Relaxed crystal structures

Li2CoCrO4 (P3m1), relaxed in r2SCAN+U:
{"group": "P3m1", "cell": {"a": 2.837, "c": 9.655}, "sites": [["Cr", "1a", 0, 0, 0], ["O", "1b", "1/3", "2/3", 0.1155], ["Li", "1a", 0, 0, 0.2636], ["O", "1c", "2/3", "1/3", 0.394], ["Co", "1b", "1/3", "2/3", 0.4998], ["O", "1a", 0, 0, 0.605], ["Li", "1b", "1/3", "2/3", 0.7527], ["O", "1c", "2/3", "1/3", 0.8834]]}
